Relaxed structures: PtTeS on HfNBr

In the stack, the two sheets are strained by up to about 3% to share a cell.

The stack (Br26Hf26N26Pt12S12Te12), relaxed in r2SCAN+rVV10:
114
Lattice="13.0009 0 0 -6.5004 11.2591 0 0 0 26.5873" pbc="T T F"
Br 2 0.577 6.999
Br 11.501 1.443 6.999
Br 8.001 2.31 6.999
Br 4.5 3.175 6.999
Br 1 4.042 6.999
Br -2.5 4.908 6.998
Br 7 5.774 6.999
Br 3.5 6.64 6.998
Br 0 7.506 6.998
Br -3.5 8.372 6.999
Br 6 9.239 6.999
Br 2.5 10.104 6.999
Br -1 10.97 6.998
Hf 0 0 8.973
Hf 9.5 0.866 8.973
Hf 6 1.732 8.973
Hf 2.5 2.598 8.974
Hf -1 3.465 8.974
Hf 8.5 4.33 8.973
Hf 5 5.196 8.973
Hf 1.5 6.063 8.974
Hf -2 6.928 8.974
Hf 7.5 7.795 8.973
Hf 4 8.661 8.974
Hf 0.5 9.527 8.974
Hf -3 10.393 8.973
N 7.5 0.289 9.401
N 4 1.155 9.401
N 0.5 2.021 9.401
N 10 2.887 9.401
N 6.5 3.753 9.401
N 3.001 4.619 9.401
N -0.5 5.485 9.402
N 9 6.351 9.401
N 5.5 7.217 9.401
N 2 8.084 9.401
N -1.5 8.949 9.401
N -5 9.816 9.401
N 4.5 10.682 9.401
N -0.001 0 11.122
N 9.5 0.866 11.123
N 6 1.733 11.124
N 2.5 2.599 11.123
N -1.001 3.464 11.123
N 8.501 4.33 11.124
N 5.001 5.196 11.124
N 1.5 6.062 11.124
N -2 6.928 11.124
N 7.501 7.794 11.123
N 4 8.66 11.123
N 0.5 9.527 11.124
N -3 10.394 11.123
Hf 7.5 0.289 11.556
Hf 4 1.155 11.556
Hf 0.5 2.02 11.555
Hf 10.001 2.887 11.556
Hf 6.5 3.753 11.556
Hf 3.001 4.619 11.557
Hf -0.5 5.485 11.557
Hf 9 6.351 11.556
Hf 5.5 7.218 11.555
Hf 2 8.084 11.557
Hf -1.501 8.95 11.556
Hf -5.001 9.816 11.554
Hf 4.5 10.682 11.554
Br 1.995 0.581 13.516
Br 11.497 1.439 13.521
Br 8 2.308 13.532
Br 4.499 3.178 13.53
Br 0.996 4.042 13.529
Br -2.499 4.908 13.53
Br 7.006 5.774 13.526
Br 3.503 6.637 13.528
Br 0.001 7.507 13.532
Br -3.496 8.377 13.52
Br 6.003 9.235 13.513
Br 2.5 10.099 13.527
Br -1.002 10.974 13.528
S 2.481 0.167 16.941
S 8.978 0.175 16.933
S -0.769 2.05 16.938
S 5.729 2.044 16.93
S 2.48 3.923 16.932
S 8.977 3.924 16.93
S -0.773 5.8 16.93
S 5.722 5.8 16.934
S -4.027 7.67 16.939
S 2.474 7.677 16.932
S -0.772 9.549 16.932
S 5.724 9.556 16.945
Pt 0.311 0.17 18.145
Pt 6.811 0.17 18.142
Pt 3.562 2.047 18.142
Pt 10.06 2.047 18.142
Pt 0.311 3.924 18.142
Pt 6.811 3.923 18.14
Pt -2.94 5.798 18.142
Pt 3.561 5.799 18.142
Pt 0.31 7.676 18.142
Pt 6.81 7.675 18.144
Pt -2.939 9.552 18.144
Pt 3.559 9.553 18.143
Te 4.644 0.17 19.589
Te 11.144 0.171 19.589
Te 1.394 2.048 19.59
Te 7.894 2.047 19.588
Te -1.856 3.923 19.59
Te 4.644 3.923 19.589
Te 1.393 5.8 19.591
Te 7.894 5.799 19.589
Te -1.856 7.675 19.59
Te 4.642 7.677 19.59
Te -5.106 9.552 19.59
Te 1.393 9.552 19.59
